SrCa2In4O9 (R32)

This crystal was modelled from Ba3In4O9 (R32; itself a constructed crystal) by replacing Ba by Sr, then replacing 66.7% of the Sr by Ca in an ordered pattern.

How was it computed?
VASP relaxed the cell in HSE06, with PBE PAW potentials (O, Ca_sv, Sr_sv, In_d), a 520 eV cutoff, Gaussian smearing of 0.02 eV, 25% exact exchange screened at 0.2 1/Å, and energies, forces and stresses corrected to twice the k-points along each axis by r2SCAN's change. A copy was also relaxed with r2SCAN (VASP) and the machine-learned potential SevenNet-0+D3(BJ).

Computing times, on virtual CPUs of a shared Intel Xeon server
Method | k-points | One run
HSE06 (VASP) | 3×3×3 | 16 min on 16 CPUs
r2SCAN (VASP) | 5×5×5 | 6.7 min on 2 CPUs
SevenNet-0+D3(BJ) | n/a | under 1 s on 1 CPU
One run is the wall time to compute the 16-atom cell from scratch, at fixed geometry with those k-points, plus any analysis of its bands, orbitals and charges, which differs between methods. Semilocal runs correct the energies, forces and stresses of HSE06 (VASP) for a coarse k-mesh, and a single run's time leaves them out.

The HSE06 k-mesh is coarse, which can put its gap about 0.05 eV off.

Where are the atoms?
{"space_group": "R32 (No. 155, hexagonal axes)", "abc_angstrom": [5.687, 5.687, 24.111], "angles": [90, 90, 120], "sites": [["O", "9d", 0, 0.4221, 0], ["O", "18f", 0.3493, 0.2852, 0.1102], ["In", "6c", 0, 0, 0.1568], ["In", "6c", 0, 0, 0.2803], ["Sr", "3a", 0, 0, 0], ["Ca", "6c", 0, 0, 0.409]]}

What does the calculation predict?
Property | HSE06 | r2SCAN | SevenNet-0+D3(BJ)
Band gap (eV) | 3.09 | 2.19 | n/a
Formation energy (eV/atom) | −2.090 | −2.292 | −2.146
Volume per atom (Å³) | 14.07 | 14.14 | 14.27
Bulk modulus (GPa) | n/a | n/a | 127
Harmonic-mean electron mass (m_e) | n/a | 0.325 | n/a

In HSE06 the gap is nearly direct; the conduction edge is mainly In s and O s.

What is known of its stability?
At 0 K, SevenNet-0+D3(BJ) finds it unstable, with imaginary vibration at the zone centre (down to 36i cm⁻¹).